Relaxed structures: Ia-3 Gd2O3(110) on F-43m AlP(110)

1 cell of Gd2O3(110) on 4 of AlP(110), with [1-11] along [1-1-1]; the film is strained by +2.0% and +2.0% in the plane and −1.3% along its normal. The learned potential PET-MAD placed the film on the substrate, for up to three pairs of terminations. DFT then relaxed up to 6 Å on each side of the interface, with the rest of the substrate held and the rest of the film rigid, and the same atoms of each slab alone.

The strained slab of Ia-3 Gd2O3(110) alone (40 Gd and 60 O atoms), relaxed in r2SCAN+rVV10:
100
Lattice="7.7267 5.4636 0 -7.7267 5.4636 0 0 0 30.24" pbc="T T F"
O -0.09 6.049 6.546
Gd 2.216 2.152 6.625
O 3.597 6.76 6.631
O 4.051 3.438 6.696
O 0.16 1.192 6.828
Gd -2.005 1.822 6.833
Gd -1.976 7.327 6.825
O -4.05 6.114 6.918
Gd 1.514 7.575 6.99
O -0.415 8.833 6.993
O -1.928 3.513 8.159
Gd 3.558 4.977 8.194
O 1.711 3.436 8.309
Gd 0.008 10.42 8.427
Gd -0.084 4.928 8.483
O 2.03 9.317 8.452
O 5.606 6.046 8.597
Gd -3.7 4.91 8.763
O -1.832 6.411 8.822
O 1.698 6.361 8.828
Gd -1.714 2.223 10.208
O 3.881 3.885 10.21
O -0.303 8.892 10.241
O 0.26 0.926 10.353
Gd 1.874 2.564 10.415
Gd 1.845 8.066 10.411
O -4.264 6.375 10.454
O -3.68 3.395 10.578
O -0.16 3.836 10.557
Gd -2.254 7.724 10.626
O 1.976 6.384 11.944
O 5.57 6.474 12.032
Gd -0.332 10.418 12.03
O -1.835 6.055 12.164
Gd -3.924 4.968 12.259
Gd 3.801 4.969 12.259
O 1.709 9.347 12.355
O 2.032 3.463 12.484
Gd 0.209 4.985 12.487
O -2.104 9.018 12.573
Gd 2.139 7.694 13.901
O 0.002 0.62 13.97
O -4.172 6.52 13.959
Gd -1.988 1.902 14.13
O -3.602 3.56 14.071
Gd -1.988 7.338 14.127
O -0.375 3.556 14.189
O 3.743 6.067 14.29
O 0.197 6.509 14.297
Gd 1.604 2.24 14.358
O -1.878 9.01 15.685
Gd -4.194 4.991 15.767
O 1.7 8.923 15.769
O 2.025 3.888 15.909
Gd -0.063 4.971 15.999
Gd -0.06 10.432 15.998
O -2.153 6.053 16.091
Gd 4.074 4.947 16.229
O 5.905 6.477 16.229
O -5.972 6.391 16.312
Gd -1.727 7.7 17.64
O -0.323 3.432 17.7
O -3.867 3.868 17.708
O 0.25 6.383 17.81
Gd 1.864 2.602 17.87
O 3.48 6.375 17.927
Gd 1.864 8.036 17.868
O 4.049 3.418 18.038
O -0.126 9.318 18.028
Gd -2.264 2.243 18.096
O -5.782 6.397 19.367
O -2.178 6.457 19.441
Gd -0.347 4.946 19.46
O 5.9 6.046 19.615
Gd -3.927 4.972 19.661
Gd 3.807 4.972 19.677
O 1.702 3.912 19.755
O 2.041 8.961 19.935
Gd 0.228 10.476 19.877
O -2.123 3.532 20.008
Gd 2.129 2.302 21.324
O 0.005 6.159 21.323
O 4.097 3.547 21.421
O 3.541 6.531 21.388
Gd -2.012 7.401 21.537
Gd -2.009 1.844 21.64
O -3.989 6.109 21.634
O -0.358 9.041 21.626
O 0.19 1.048 21.72
Gd 1.653 7.785 21.907
O -1.942 3.605 22.98
O 1.654 3.603 22.995
Gd 3.434 5.059 23.048
Gd -0.03 5.065 23.197
Gd -0.065 10.46 23.189
O -5.685 4.137 23.27
O 5.589 5.67 23.326
Gd -3.536 4.944 23.361
O -1.901 6.397 23.505
O 1.724 6.336 23.574

The interface (40 Al, 40 Gd, 60 O and 40 P atoms), relaxed in r2SCAN+rVV10:
180
Lattice="7.7267 5.4636 0 -7.7267 5.4636 0 0 0 50.4" pbc="T T F"
P -0.005 1.223 7.089
P -3.868 6.686 7.089
P -0.005 6.686 7.089
P 3.858 6.686 7.089
Al -1.936 2.326 7.696
Al 1.927 2.326 7.696
Al -1.936 7.79 7.696
Al 1.927 7.79 7.696
Al -0.001 0.003 9.111
Al -3.864 5.467 9.111
Al -0.001 5.466 9.111
Al 3.862 5.466 9.111
P -5.797 4.099 9.206
P -1.934 4.099 9.206
P 1.93 4.099 9.206
P 5.793 4.099 9.206
P 0 1.342 11.104
Al -1.93 2.717 11.143
Al 1.933 2.717 11.143
P -3.863 6.806 11.104
P 0 6.806 11.104
P 3.863 6.806 11.104
Al -1.93 8.181 11.143
Al 1.933 8.181 11.143
Al 0 0 13.051
P -5.795 4.098 13.051
P -1.932 4.098 13.051
P 1.932 4.098 13.051
P 5.795 4.098 13.051
Al -3.863 5.464 13.051
Al 0 5.464 13.051
Al 3.863 5.464 13.051
P 0 1.366 14.982
Al -1.932 2.732 14.982
Al 1.932 2.732 14.982
P -3.863 6.83 14.982
P 0 6.83 14.982
P 3.863 6.83 14.982
Al -1.932 8.195 14.982
Al 1.932 8.195 14.982
Al 0 0 16.914
P -5.795 4.098 16.914
P -1.932 4.098 16.914
P 1.932 4.098 16.914
P 5.795 4.098 16.914
Al -3.863 5.464 16.914
Al 0 5.464 16.914
Al 3.863 5.464 16.914
P 0 1.366 18.846
Al -1.932 2.732 18.846
Al 1.932 2.732 18.846
P -3.863 6.83 18.846
P 0 6.83 18.846
P 3.863 6.83 18.846
Al -1.932 8.195 18.846
Al 1.932 8.195 18.846
P -1.925 4.107 20.749
Al -0.007 10.907 20.742
P -5.785 4.096 20.777
P 1.927 4.107 20.755
Al -3.851 5.47 20.792
Al 0.006 5.491 20.811
Al 3.858 5.475 20.806
P -1.937 9.551 20.788
Al 1.963 2.704 22.646
P -0.041 1.407 22.662
Al -2.003 2.774 22.685
P -3.848 6.816 22.742
Al -1.924 8.171 22.72
Al 1.96 8.222 22.731
P 0.035 6.828 22.787
P 3.851 6.79 22.805
Al -0.019 10.527 24.094
P 1.915 3.892 24.615
P -1.961 4.108 24.575
Al 0.039 5.279 24.645
P -5.753 4.148 24.677
Al 3.781 5.235 24.66
Al -3.807 5.506 24.746
P -1.942 9.471 24.732
O 0.106 6.077 26.222
O 3.728 6.002 26.256
O -3.782 6.396 26.305
Gd -2.238 2.042 26.532
Gd 1.919 7.52 26.745
Gd 1.825 1.948 26.754
Gd -1.642 7.459 26.897
O -0.196 2.737 27.099
O -3.89 3.138 27.33
O 0.173 8.627 27.312
Gd 0.206 4.64 28.207
O -6.036 5.832 28.349
O 2.254 3.318 28.394
O 5.782 6.247 28.37
Gd -3.884 5.027 28.469
Gd 3.844 5.027 28.475
O -1.729 5.886 28.576
O 1.842 6.238 28.639
O -2.339 8.817 28.601
Gd -0.307 10.142 28.772
O -3.798 3.412 30.111
O -0.187 3.504 30.138
Gd 1.637 1.935 30.162
O 0.113 8.492 30.344
Gd -1.973 1.985 30.357
Gd -1.961 7.42 30.379
O -4.042 6.345 30.451
O 3.996 5.921 30.584
Gd 2.161 7.448 30.592
O -0.121 0.575 30.707
Gd -3.621 4.701 32.015
O 1.966 3.069 32.083
O -2.217 8.969 32.076
Gd -0.029 4.365 32.243
O -1.643 6.018 32.185
Gd -0.029 9.799 32.245
O 1.587 6.026 32.302
O -2.019 3.083 32.403
O 2.155 8.983 32.413
Gd 3.569 4.695 32.471
O 0.082 0.553 33.799
O -4.05 5.926 33.887
Gd -2.226 7.447 33.885
O 3.998 6.346 34.02
Gd 1.908 1.968 34.114
Gd 1.91 7.433 34.114
O -0.185 8.518 34.21
Gd -1.684 1.953 34.342
O 0.139 3.474 34.339
O 3.73 3.383 34.428
O 1.661 5.881 35.814
O -1.892 6.317 35.825
Gd 0.245 10.17 35.756
O 2.232 8.841 35.926
O -2.268 3.382 36.044
Gd -3.881 5.036 35.985
Gd 3.846 5.063 35.982
O -5.877 6.334 36.145
Gd -0.289 4.697 36.213
O 6.031 5.891 36.152
O 3.956 3.391 37.54
Gd 1.639 7.41 37.622
O -0.194 8.941 37.624
O 0.132 3.049 37.764
Gd -1.956 1.966 37.854
O 3.68 6.348 37.946
Gd -1.953 7.432 37.853
Gd 2.18 1.99 38.084
O -3.715 5.924 38.084
O -0.139 6.01 38.167
Gd 4.107 4.678 39.443
O -2.222 3.531 39.492
O 2.004 8.572 39.5
O 6.118 6.015 39.611
Gd -0.024 9.838 39.649
Gd -0.001 4.324 39.661
O -6.147 6.006 39.721
O 2.154 3.504 39.824
Gd -4.177 4.706 39.854
O -2.024 8.518 39.857
O 0.155 6.035 41.202
O 3.676 6.009 41.193
Gd -2.195 2.036 41.291
O -3.764 6.381 41.43
Gd 1.841 1.994 41.617
O -0.192 3.073 41.585
Gd 1.929 7.465 41.562
O 0.151 8.941 41.724
Gd -1.704 7.423 41.842
O -3.969 3.435 41.886
O 2.248 3.572 43.022
Gd 0.341 4.836 43.022
O 5.856 6.292 43.089
Gd -3.879 5.143 43.163
Gd 3.808 5.06 43.158
O -6.054 5.736 43.187
O -2.2 8.986 43.284
Gd -0.396 10.279 43.332
O -1.756 5.618 43.367
O 1.945 6.33 43.448

The strained slab of Ia-3 Gd2O3(110) alone (40 Gd and 60 O atoms), relaxed in r2SCAN+rVV10:
100
Lattice="7.7267 5.4636 0 -7.7267 5.4636 0 0 0 30.24" pbc="T T F"
O 0.111 6.044 6.536
O 3.74 5.937 6.608
Gd -2.325 1.945 6.738
O -3.739 6.679 6.802
Gd 1.909 1.915 6.937
O -0.199 2.797 6.878
Gd 1.879 7.322 6.919
Gd -1.602 7.34 7.08
O 0.199 8.816 7.13
O -3.912 3.284 7.19
Gd 0.185 4.604 8.255
O -6.059 5.88 8.447
O 2.198 3.327 8.532
Gd -3.87 5.07 8.539
O 5.821 6.287 8.524
Gd 3.851 4.979 8.628
O -2.249 8.831 8.746
O -1.697 5.868 8.768
O 1.828 6.238 8.821
Gd -0.283 10.093 8.856
O -3.777 3.385 10.195
Gd 1.624 1.925 10.314
O -0.195 3.451 10.266
O 0.141 8.481 10.434
Gd -1.96 1.961 10.533
Gd -1.957 7.408 10.52
O -4.043 6.338 10.581
O 4.01 5.912 10.739
Gd 2.185 7.437 10.737
O -0.101 0.537 10.828
Gd -3.614 4.69 12.143
O 1.973 3.058 12.211
O -2.21 8.958 12.204
O -1.636 6.007 12.313
Gd -0.023 4.354 12.371
O 1.594 6.015 12.43
Gd -0.022 9.787 12.373
O -2.013 3.072 12.531
O 2.162 8.972 12.541
Gd 3.576 4.684 12.599
O 0.089 0.542 13.927
O -4.044 5.915 14.015
Gd -2.219 7.436 14.013
O 4.005 6.335 14.148
Gd 1.915 1.957 14.242
Gd 1.916 7.422 14.242
O -0.178 8.507 14.338
Gd -1.678 1.942 14.47
O 0.145 3.463 14.467
O 3.736 3.372 14.556
O 1.668 5.87 15.942
Gd 0.252 10.159 15.884
O -1.885 6.306 15.953
Gd -3.875 5.025 16.113
Gd 3.852 5.052 16.11
O 2.238 8.83 16.054
O -2.261 3.371 16.172
Gd -0.283 4.686 16.341
O 6.037 5.88 16.28
O -5.87 6.323 16.273
O 3.962 3.38 17.668
Gd 1.646 7.399 17.75
O -0.187 8.93 17.752
O 0.139 3.038 17.892
Gd -1.949 1.955 17.982
Gd -1.946 7.421 17.981
O 3.687 6.337 18.073
Gd 2.187 1.979 18.212
O -3.708 5.913 18.212
O -0.132 5.999 18.295
O -2.215 3.52 19.62
Gd 4.113 4.667 19.571
O 2.011 8.561 19.628
O 6.124 6.004 19.74
Gd 0.005 4.313 19.789
O -6.141 5.995 19.849
Gd -0.017 9.827 19.777
O 2.161 3.493 19.952
Gd -4.17 4.695 19.982
O -2.017 8.507 19.985
O 0.161 6.024 21.33
O 3.682 5.998 21.321
Gd -2.188 2.025 21.419
O -3.758 6.37 21.558
Gd 1.848 1.982 21.745
O -0.185 3.062 21.713
Gd 1.936 7.454 21.69
O 0.158 8.93 21.852
O -3.963 3.424 22.014
Gd -1.697 7.413 21.97
O 2.255 3.561 23.15
Gd 0.348 4.825 23.149
O 5.863 6.281 23.217
Gd 3.814 5.049 23.286
Gd -3.872 5.132 23.291
O -6.048 5.725 23.315
O -2.193 8.975 23.412
O -1.749 5.607 23.495
Gd -0.389 10.268 23.46
O 1.952 6.319 23.576
